Relaxed structures: I4/mmm In(101) on Pm-3m TiRu(111)

7 cells of In(101) on 4 of TiRu(111), with [12-1] along [10-1]; the film is strained by −1.0% and −1.6% in the plane and +2.3% along its normal. The learned potential PET-MAD placed the film on the substrate, for up to three pairs of terminations. DFT then relaxed up to 6 Å on each side of the interface, with the rest of the substrate held and the rest of the film rigid, and the same atoms of each slab alone.

The interface (In35Ru28Ti28), relaxed in r2SCAN+rVV10:
91
Lattice="8.6652 0 0 -4.3326 7.5043 0 0 0 38.4" pbc="T T F"
Ti 0 2.5 7.236
Ti 4.333 2.5 7.236
Ti -2.166 6.252 7.236
Ti 2.166 6.252 7.236
Ru 2.166 1.249 8.089
Ru 6.499 1.249 8.089
Ru 0 5.001 8.089
Ru 4.332 5.001 8.089
Ti 0 0.001 8.782
Ti 4.333 0.001 8.782
Ti -2.166 3.753 8.782
Ti 2.167 3.753 8.782
Ru -0.001 2.501 9.737
Ru 4.331 2.501 9.737
Ru -2.167 6.253 9.737
Ru 2.165 6.253 9.737
Ti 2.166 1.251 10.593
Ti 6.499 1.251 10.593
Ti 0 5.003 10.593
Ti 4.332 5.003 10.593
Ru 0 0 11.502
Ru 4.333 0 11.502
Ru -2.166 3.752 11.502
Ru 2.167 3.752 11.502
Ti 0 2.501 12.385
Ti 4.333 2.501 12.385
Ti -2.166 6.254 12.385
Ti 2.166 6.254 12.385
Ru 2.166 1.251 13.27
Ru 6.499 1.251 13.27
Ru 0 5.003 13.27
Ru 4.333 5.003 13.27
Ti -2.167 3.762 14.157
Ti 2.164 3.755 14.185
Ti -4.327 7.502 14.158
Ti -0.009 7.502 14.157
Ru -0.008 2.5 15.017
Ru 4.334 2.502 15.016
Ru -2.169 6.257 15.032
Ru 2.163 6.262 15.015
Ti 6.491 1.257 15.91
Ti 2.162 1.25 15.953
Ti -0.012 5.009 15.951
Ti 4.334 5.013 15.952
Ru 0.002 0.001 16.733
Ru 4.317 0.003 16.735
Ru -2.174 3.768 16.734
Ru 2.158 3.756 16.726
Ti -0.007 2.504 17.693
Ti 4.317 2.515 17.692
Ti 2.16 6.261 17.686
Ti -2.17 6.262 17.815
Ru 6.499 1.257 18.417
Ru 2.164 1.304 18.473
Ru 0.048 4.985 18.467
Ru 4.283 4.976 18.465
In -2.163 3.747 19.549
In 4.348 0.012 19.558
In 8.649 0.009 19.556
In 0.667 2.901 20.404
In 3.652 2.889 20.396
In 2.174 5.491 20.384
In -2.174 6.264 21.061
In 6.495 1.282 21.427
In 4.016 0.445 22.941
In -1.475 3.833 22.919
In 4.038 6.892 22.861
In 1.35 2.026 23.18
In 4.121 3.787 23.152
In 1.184 5.303 23.162
In 2.727 0.509 25.739
In -0.368 1.581 25.739
In 5.202 2.653 25.739
In 2.108 3.725 25.739
In -0.987 4.797 25.739
In 4.583 5.869 25.739
In 1.489 6.941 25.739
In 0.859 0.156 28.424
In 6.429 1.228 28.424
In 3.335 2.3 28.424
In 0.24 3.373 28.424
In 5.81 4.445 28.424
In 2.716 5.517 28.424
In -0.379 6.589 28.424
In 4.571 0.884 31.156
In 1.476 1.956 31.156
In -1.619 3.028 31.156
In 3.952 4.1 31.156
In 0.857 5.172 31.156
In -2.238 6.244 31.156
In 3.333 7.316 31.156

The strained slab of I4/mmm In(101) alone (In35), relaxed in r2SCAN+rVV10:
35
Lattice="8.6652 0 0 -4.3326 7.5043 0 0 0 24" pbc="T T F"
In 1.134 0.045 6.65
In 6.705 1.117 6.65
In 3.61 2.189 6.65
In 0.515 3.261 6.65
In 6.086 4.334 6.65
In 2.991 5.406 6.65
In -0.104 6.478 6.65
In 4.734 0.853 9.333
In 1.64 1.925 9.333
In -1.455 2.997 9.333
In 4.116 4.069 9.333
In 1.021 5.141 9.333
In -2.074 6.213 9.333
In 3.497 7.285 9.333
In 2.82 0.54 11.993
In -0.275 1.612 11.993
In 5.296 2.684 11.993
In 2.201 3.756 11.993
In -0.893 4.828 11.993
In 4.677 5.9 11.993
In 1.582 6.973 11.993
In 0.952 0.188 14.677
In 6.523 1.26 14.677
In 3.428 2.332 14.677
In 0.334 3.404 14.677
In 5.904 4.476 14.677
In 2.809 5.548 14.677
In -0.285 6.62 14.677
In 4.664 0.916 17.41
In 1.569 1.988 17.41
In -1.525 3.06 17.41
In 4.045 4.132 17.41
In 0.95 5.204 17.41
In -2.144 6.276 17.41
In 3.426 7.348 17.41

The interface (In35Ru28Ti28), relaxed in r2SCAN+rVV10:
91
Lattice="8.6652 0 0 -4.3326 7.5043 0 0 0 38.4" pbc="T T F"
Ru 2.169 1.251 7.165
Ru 6.501 1.251 7.165
Ru 0.002 5.003 7.165
Ru 4.335 5.003 7.165
Ti 2.166 3.748 7.784
Ti 6.498 3.748 7.784
Ti -0.001 7.5 7.784
Ti 4.332 7.5 7.784
Ru -0.001 2.502 8.725
Ru 4.332 2.502 8.725
Ru -2.167 6.254 8.725
Ru 2.165 6.254 8.725
Ti 2.166 1.249 9.5
Ti 6.499 1.249 9.5
Ti 0 5.001 9.5
Ti 4.332 5.001 9.5
Ru -2.166 3.751 10.44
Ru 2.166 3.751 10.44
Ru -4.333 7.503 10.44
Ru 0 7.503 10.44
Ti 0 2.501 11.296
Ti 4.332 2.501 11.296
Ti -2.167 6.253 11.296
Ti 2.166 6.253 11.296
Ru 2.166 1.251 12.203
Ru 6.499 1.251 12.203
Ru 0 5.003 12.203
Ru 4.333 5.003 12.203
Ti 0 0 13.088
Ti 4.333 0 13.088
Ti -2.166 3.752 13.088
Ti 2.166 3.752 13.088
Ru -0.003 2.497 13.968
Ru 4.33 2.496 13.966
Ru -2.168 6.257 13.966
Ru 2.165 6.256 13.962
Ti -0.003 4.986 14.812
Ti 4.332 4.987 14.807
Ti 2.163 1.267 14.863
Ti 6.497 1.266 14.861
Ru 4.328 0.004 15.728
Ru 8.658 0.003 15.73
Ru 2.158 3.746 15.744
Ru 6.492 3.747 15.742
Ti -0.005 2.511 16.625
Ti 4.324 2.511 16.622
Ti 2.157 6.246 16.572
Ti -2.177 6.254 16.585
Ru -0.01 4.973 17.408
Ru 4.327 4.968 17.401
Ru 2.167 1.276 17.533
Ru 6.5 1.277 17.534
Ti 0 7.386 18.204
Ti 4.302 7.374 18.213
Ti -2.182 3.909 18.36
Ti 2.156 3.926 18.379
In 0.024 2.311 19.593
In 4.319 2.309 19.595
In 2.153 0.039 20.144
In 6.492 0.081 20.184
In -0.017 5.332 20.191
In 4.3 5.327 20.17
In 2.163 3.587 21.542
In 6.49 3.571 21.469
In 0.018 1.746 22.965
In 4.427 2.114 23.088
In 4.404 5.294 23.147
In 2.008 7.15 23.094
In -1.926 7.42 23.075
In -0.115 4.914 23.218
In 5.205 0.608 25.761
In 2.111 1.68 25.761
In -0.984 2.752 25.761
In 4.587 3.824 25.761
In 1.492 4.896 25.761
In -1.603 5.968 25.761
In 3.968 7.04 25.761
In 7.052 0.959 28.445
In 3.958 2.031 28.445
In 0.863 3.103 28.445
In -2.232 4.175 28.445
In 3.339 5.247 28.445
In 0.244 6.319 28.445
In -2.851 7.391 28.445
In 3.327 0.249 31.178
In 0.232 1.321 31.178
In 5.803 2.393 31.178
In 2.708 3.465 31.178
In -0.387 4.537 31.178
In 5.184 5.609 31.178
In 2.089 6.681 31.178
